Relaxed crystal structures

Nb3Ir (Pm-3n), relaxed in PBE:
{"group": "Pm-3n", "cell": {"a": 5.164}, "sites": [["Nb", "6c", 0.25, 0, 0.5], ["Ir", "2a", 0, 0, 0]]}

Ta3Ir (Pm-3n), relaxed in r2SCAN:
{"group": "Pm-3n", "cell": {"a": 5.14}, "sites": [["Ta", "6c", 0.25, 0, 0.5], ["Ir", "2a", 0, 0, 0]]}

W3Ir (Pm-3n), relaxed in r2SCAN:
{"group": "Pm-3n", "cell": {"a": 4.99}, "sites": [["W", "6c", 0.25, 0, 0.5], ["Ir", "2a", 0, 0, 0]]}

VRe3 (Pm-3n), relaxed in r2SCAN:
{"group": "Pm-3n", "cell": {"a": 4.877}, "sites": [["Re", "6c", 0.25, 0, 0.5], ["V", "2a", 0, 0, 0]]}

VRe3 (Pm-3n), relaxed in PBE:
{"group": "Pm-3n", "cell": {"a": 4.904}, "sites": [["Re", "6c", 0.25, 0, 0.5], ["V", "2a", 0, 0, 0]]}

Ta3Os (Pm-3n), relaxed in PBE:
{"group": "Pm-3n", "cell": {"a": 5.165}, "sites": [["Ta", "6c", 0.25, 0, 0.5], ["Os", "2a", 0, 0, 0]]}
